Relaxed crystal structures

TcNiSi2 (P4/mmm), relaxed in r2SCAN:
{"group": "P4/mmm", "cell": {"a": 2.967, "c": 5.434}, "sites": [["Tc", "1a", 0, 0, 0], ["Ni", "1b", 0, 0, 0.5], ["Si", "2h", 0.5, 0.5, 0.2549]]}

TcNiSi2 (P21/m), relaxed in r2SCAN:
{"group": "P2_1/m", "cell": {"a": 5.468, "b": 3.054, "c": 6.282, "beta": 89.66}, "sites": [["Tc", "2e", 0.0065, 0.25, 0.1892], ["Ni", "2e", 0.5079, 0.25, 0.294], ["Si", "2e", 0.1872, 0.25, 0.5516], ["Si", "2e", 0.6769, 0.25, 0.9323]]}

TcNiSi2 (P4/nmm), relaxed in r2SCAN:
{"group": "P4/nmm", "origin": 2, "cell": {"a": 3.031, "c": 10.476}, "sites": [["Tc", "2c", 0.25, 0.25, 0.1803], ["Ni", "2c", 0.25, 0.25, 0.4333], ["Si", "2c", 0.25, 0.25, 0.669], ["Si", "2c", 0.25, 0.25, 0.9332]]}

TcNiSi2 (P4/mmm), relaxed in r2SCAN:
{"group": "P4/mmm", "cell": {"a": 3.028, "c": 21.005}, "sites": [["Si", "1a", 0, 0, 0], ["Tc", "2h", 0.5, 0.5, 0.0713], ["Si", "2g", 0, 0, 0.1292], ["Si", "2h", 0.5, 0.5, 0.1958], ["Tc", "2g", 0, 0, 0.2517], ["Si", "2h", 0.5, 0.5, 0.3279], ["Ni", "2g", 0, 0, 0.3784], ["Ni", "2h", 0.5, 0.5, 0.4437], ["Si", "1b", 0, 0, 0.5]]}

TcNiSi2 (C2), relaxed in r2SCAN:
{"group": "C2", "cell": {"a": 12.817, "b": 4.335, "c": 11.284, "beta": 112.51}, "sites": [["Tc", "4c", 0.022, 0.0002, 0.318], ["Tc", "4c", 0.1433, 0.5058, 0.6775], ["Tc", "4c", 0.1888, 0.5, 0.3183], ["Ni", "4c", 0.0622, 0.0335, 0.9363], ["Ni", "4c", 0.1052, 0.5323, 0.0641], ["Ni", "4c", 0.2268, 0.3867, 0.9311], ["Si", "4c", 0.027, 0.5196, 0.8318], ["Si", "4c", 0.0613, 0.5015, 0.4326], ["Si", "4c", 0.1058, 1.0006, 0.5674], ["Si", "4c", 0.1391, 0.017, 0.1687], ["Si", "4c", 0.1975, 0.9061, 0.8429], ["Si", "4c", 0.2267, 0.001, 0.4329]]}

TcNiSi2 (Ibam), relaxed in r2SCAN:
{"group": "Ibam", "cell": {"a": 20.779, "b": 4.34, "c": 4.274}, "sites": [["Si", "8j", 0.0337, 0.7506, 0], ["Tc", "8j", 0.0904, 0.248, 0], ["Si", "8j", 0.1676, 0.7977, 0], ["Ni", "8j", 0.218, 0.32, 0]]}

TcNiSi2 (P21), relaxed in r2SCAN:
{"group": "P2_1", "cell": {"a": 9.257, "b": 4.602, "c": 4.63, "beta": 90.03}, "sites": [["Tc", "2a", 0.0705, 0.137, 0.8872], ["Tc", "2a", 0.196, 0.8642, 0.3832], ["Ni", "2a", 0.5621, 0.1383, 0.9036], ["Ni", "2a", 0.6658, 0.8499, 0.3914], ["Si", "2a", 0.4295, 0.8364, 0.5947], ["Si", "2a", 0.9131, 0.8546, 0.5849], ["Si", "2a", 0.332, 0.1705, 0.0829], ["Si", "2a", 0.8207, 0.1462, 0.1017]]}

TcNiSi2 (P21), relaxed in r2SCAN:
{"group": "P2_1", "cell": {"a": 45.739, "b": 4.639, "c": 4.645, "beta": 89.89}, "sites": [["Tc", "2a", 0.0142, 0.1329, 0.8876], ["Tc", "2a", 0.1209, 0.1327, 0.8851], ["Tc", "2a", 0.228, 0.137, 0.8864], ["Tc", "2a", 0.9075, 0.1327, 0.8894], ["Tc", "2a", 0.8004, 0.1336, 0.8898], ["Ni", "2a", 0.3268, 0.1658, 0.8945], ["Ni", "2a", 0.4193, 0.1908, 0.898], ["Ni", "2a", 0.512, 0.1921, 0.8978], ["Ni", "2a", 0.6052, 0.1883, 0.8953], ["Ni", "2a", 0.6982, 0.1539, 0.9066], ["Tc", "2a", 0.0391, 0.8639, 0.3872], ["Tc", "2a", 0.146, 0.8643, 0.3847], ["Tc", "2a", 0.253, 0.8611, 0.3812], ["Tc", "2a", 0.9325, 0.8638, 0.3889], ["Tc", "2a", 0.8257, 0.8658, 0.3899], ["Ni", "2a", 0.3479, 0.8396, 0.3991], ["Ni", "2a", 0.4416, 0.8268, 0.3984], ["Ni", "2a", 0.5343, 0.8272, 0.3968], ["Ni", "2a", 0.6269, 0.8345, 0.3948], ["Ni", "2a", 0.7199, 0.8453, 0.3951], ["Si", "2a", 0.0901, 0.8501, 0.587], ["Si", "2a", 0.1966, 0.8526, 0.5843], ["Si", "2a", 0.9834, 0.8502, 0.5893], ["Si", "2a", 0.8766, 0.8498, 0.5914], ["Si", "2a", 0.7698, 0.8498, 0.5882], ["Si", "2a", 0.2998, 0.8364, 0.6], ["Si", "2a", 0.3941, 0.8453, 0.606], ["Si", "2a", 0.4871, 0.8428, 0.606], ["Si", "2a", 0.5798, 0.8431, 0.6049], ["Si", "2a", 0.6727, 0.8434, 0.6007], ["Si", "2a", 0.0699, 0.1466, 0.0879], ["Si", "2a", 0.1767, 0.1493, 0.0854], ["Si", "2a", 0.9632, 0.1466, 0.0894], ["Si", "2a", 0.8566, 0.1469, 0.091], ["Si", "2a", 0.7502, 0.1458, 0.104], ["Si", "2a", 0.2799, 0.1785, 0.0852], ["Si", "2a", 0.3738, 0.1739, 0.1054], ["Si", "2a", 0.4665, 0.1758, 0.1065], ["Si", "2a", 0.5594, 0.1763, 0.1047], ["Si", "2a", 0.6527, 0.1697, 0.1033]]}

TcCoSi2 (Ibam), no spin, relaxed in r2SCAN:
{"group": "Ibam", "cell": {"a": 20.844, "b": 4.341, "c": 4.222}, "sites": [["Si", "8j", 0.0336, 0.7521, 0], ["Tc", "8j", 0.0902, 0.2486, 0], ["Si", "8j", 0.1685, 0.8096, 0], ["Co", "8j", 0.2188, 0.3352, 0]]}

TcCoSi2 (P21), no spin, relaxed in r2SCAN:
{"group": "P2_1", "cell": {"a": 9.222, "b": 4.61, "c": 4.556, "beta": 89.33}, "sites": [["Tc", "2a", 0.0706, 0.137, 0.8864], ["Tc", "2a", 0.1918, 0.8759, 0.3884], ["Co", "2a", 0.5654, 0.1292, 0.8882], ["Co", "2a", 0.6689, 0.8623, 0.389], ["Si", "2a", 0.4294, 0.8355, 0.5936], ["Si", "2a", 0.9076, 0.8685, 0.5848], ["Si", "2a", 0.3392, 0.1682, 0.0819], ["Si", "2a", 0.8136, 0.147, 0.0935]]}

TcNiSi2 (Pnma), relaxed in r2SCAN:
{"group": "Pnma", "cell": {"a": 5.308, "b": 3.252, "c": 11.856}, "sites": [["Tc", "4c", 0.0123, 0.25, 0.1697], ["Ni", "4c", 0.0138, 0.25, 0.4144], ["Si", "4c", 0.1458, 0.25, 0.6913], ["Si", "4c", 0.1797, 0.25, 0.9664]]}
